Relaxed point defects in NbSc4C4 (C2/m)

Each is one defect in a periodic cell, named by the atoms that it adds and removes. Nearby atoms may have rearranged, and its site needn't be the most stable one. Unless it was free, the lattice is the bulk crystal's, which may come from another functional.

O in place of one C atom (C23Nb6OSc24, net moment 5.5 μB), relaxed in r2SCAN:
54
Lattice="-7.5931 0 5.3276 0.9209 8.2547 5.3258 -0.9209 8.2547 -5.3258" pbc="T T T"
Nb -2.773 8.251 -4.008
C -1.875 6.714 -2.661
C -1.874 9.838 -2.661
Sc -0.867 5.056 -1.474
Sc -3.832 6.7 -1.38
Sc -3.825 9.815 -1.376
Sc -0.868 11.422 -1.439
Nb -0.983 8.251 -1.31
C -0.006 6.636 0.022
C -5.671 6.673 0.003
C -2.831 8.257 0.006
C -5.671 9.843 0.003
Nb -4.689 8.263 1.301
Sc -1.961 3.167 1.442
Sc -7.512 6.7 1.386
Sc -1.851 6.737 1.362
Sc -7.518 9.815 1.382
Sc -1.837 9.816 1.384
Sc -4.794 5.066 1.463
Sc -4.808 11.456 1.474
Sc -1.961 13.311 1.478
C -3.731 3.381 2.678
C -6.62 4.897 2.662
O -0.953 4.955 2.665
C -3.764 6.677 2.664
C -0.953 8.24 2.664
C -6.632 8.251 2.671
C -3.801 9.812 2.668
C -6.69 11.636 2.653
C -0.953 11.609 2.666
C -3.801 13.152 2.67
C -3.784 16.506 2.655
Sc -2.764 5.085 3.834
Sc -5.613 3.202 3.857
Sc -5.743 6.688 3.95
Sc -5.748 9.804 3.946
Sc -0.072 9.816 3.946
Sc -2.792 11.448 3.86
Sc -5.628 13.32 3.869
Nb -5.74 0.008 4.033
Sc -0.058 6.738 3.968
Nb -2.905 8.259 4.027
C -7.587 0.003 5.322
C -1.901 6.636 5.308
C -4.75 8.252 5.328
C -7.588 9.853 5.325
C -1.913 9.853 5.332
Nb -6.597 8.258 6.63
Sc -3.758 6.687 6.708
Sc -3.753 9.804 6.711
Sc -6.736 5.085 6.823
Sc -6.709 11.448 6.797
C -5.737 6.677 7.994
C -5.7 9.812 7.989
